Relaxed surfaces of NiRuP (F-43m)

Miller indices refer to the conventional cell with roughly a = 5.3 Å. A slab's termination, or an adsorbate's site, needn't be the most stable one. Unless it was free, the lattice is the bulk crystal's, which may come from another functional.

A (111) slab (5 Ni, 5 P and 5 Ru atoms), relaxed in r2SCAN with the first 5 atoms held:
15
Lattice="3.78 0 0 -1.89 3.2736 0 0 0 28.3085" pbc="T T F"
Ni 0 2.182 11.84
Ru 0 0 13.383
P 0 2.182 14.154
Ni 1.89 1.091 14.926
Ru 0 2.182 16.469
Ru 0 2.182 7.291
P 1.89 1.091 7.967
Ni 0 0 8.782
Ru 1.89 1.091 10.301
P 0 0 11.071
P 1.89 1.091 17.236
Ni 0 0 18.023
Ru 1.89 1.091 19.556
P 0 0 20.341
Ni 0 2.182 20.916

A (110) slab (8 Ni, 8 P and 8 Ru atoms), relaxed in r2SCAN:
24
Lattice="3.78 0 0 0 5.3457 0 0 0 27.6499" pbc="T T F"
P 1.89 1.376 7.226
Ni 0 0.093 7.295
Ru 0 2.736 7.26
Ni 1.89 2.644 9.108
P 0 4.004 9.106
Ru 1.89 5.317 9.096
P 1.89 1.315 10.99
Ru 0 2.651 10.989
Ni 0 5.327 10.985
Ni 1.89 2.649 12.88
P 0 3.984 12.881
Ru 1.89 5.324 12.878
P 1.89 1.311 14.768
Ru 0 2.651 14.772
Ni 0 5.322 14.77
Ni 1.89 2.654 16.665
P 0 3.988 16.659
Ru 1.89 5.324 16.661
P 1.89 1.331 18.544
Ni 0 5.317 18.542
Ru 0 2.644 18.554
Ru 1.89 0.063 20.39
Ni 1.89 2.766 20.355
P 0 4.049 20.424

A (331) slab (10 Ni, 10 P and 10 Ru atoms), relaxed in r2SCAN with the first 12 atoms held:
30
Lattice="3.78 0 0 1.89 8.2383 0 0 0 26.0707" pbc="T T F"
Ru 3.78 3.469 10.889
P 1.89 2.168 11.196
Ni 3.78 0.867 11.502
Ru 1.89 6.504 12.116
P 3.78 5.203 12.422
Ni 1.89 3.902 12.729
Ru 1.89 1.301 13.342
P 0 0 13.649
Ni 3.78 6.937 13.955
Ru 3.78 4.336 14.568
P 1.89 3.035 14.875
Ni 3.78 1.734 15.182
Ru 3.78 2.641 7.266
P 1.89 1.36 7.547
Ni 3.78 0.112 7.905
Ru 1.89 5.652 8.477
P 3.78 4.362 8.738
Ni 1.89 3.043 9.068
Ru 1.89 0.419 9.678
P 1.89 7.36 9.954
Ni 3.78 6.059 10.286
Ru 1.89 7.392 15.825
P 3.78 6.095 16.065
Ni 1.89 4.778 16.39
Ru 1.89 2.168 17.009
P 3.78 0.9 17.382
Ni 3.78 7.861 17.576
Ru 3.78 5.325 18.16
P 1.89 3.98 18.492
Ni 3.78 2.774 18.649

A (210) slab (20 Ni, 20 P and 20 Ru atoms), relaxed in r2SCAN:
60
Lattice="5.3457 0 0 0 11.9533 0 0 0 26.3733" pbc="T T F"
P 1.296 4.094 7.888
P 3.892 10.138 7.913
Ru 0.877 6.31 7.981
Ni 3.559 0.33 8.168
Ru 5.288 2.291 8.444
Ru 2.589 8.295 8.444
Ni 2.618 2.493 8.519
Ni 5.244 8.561 8.499
P 4.103 6.602 8.819
P 1.432 0.644 8.951
Ru 2.747 4.869 9.558
Ru 0.005 10.883 9.574
Ni 0.063 4.684 9.686
Ni 2.64 10.702 9.68
P 4.06 2.998 10.219
P 1.327 8.977 10.203
Ru 0.055 7.096 10.706
Ru 2.777 1.143 10.785
Ni 0.099 1.213 10.823
Ni 2.735 7.179 10.787
P 1.424 5.362 11.406
P 4.071 11.322 11.44
Ni 0.042 9.542 11.95
Ru 0.064 3.578 12.037
Ni 2.745 3.582 11.955
Ru 2.702 9.538 12.019
P 4.081 7.761 12.549
P 1.412 1.78 12.57
Ni 0.073 5.992 13.165
Ru 2.757 5.986 13.178
Ru 0.084 11.944 13.195
Ni 2.746 11.938 13.208
P 4.085 4.196 13.803
P 1.408 10.169 13.825
Ru 2.737 2.398 14.337
Ni 0.072 2.395 14.418
Ru 0.03 8.392 14.354
Ni 2.715 8.388 14.424
P 1.398 6.608 14.934
P 4.096 0.615 14.967
Ru 0.104 4.834 15.589
Ni 2.772 4.764 15.55
Ni 0.062 10.751 15.586
Ru 2.727 10.834 15.667
P 1.387 2.979 16.154
P 4 8.953 16.17
Ni 2.736 1.293 16.687
Ni 5.313 7.228 16.693
Ru 0.074 1.108 16.815
Ru 2.678 7.047 16.8
P 4.105 5.333 17.422
P 1.43 11.328 17.554
Ni 5.291 3.483 17.854
Ru 2.615 3.685 17.93
Ni 2.571 9.369 17.874
Ru 5.261 9.635 17.929
Ni 0.887 5.646 18.205
Ru 3.55 11.62 18.392
P 3.969 1.883 18.485
P 1.219 7.792 18.46
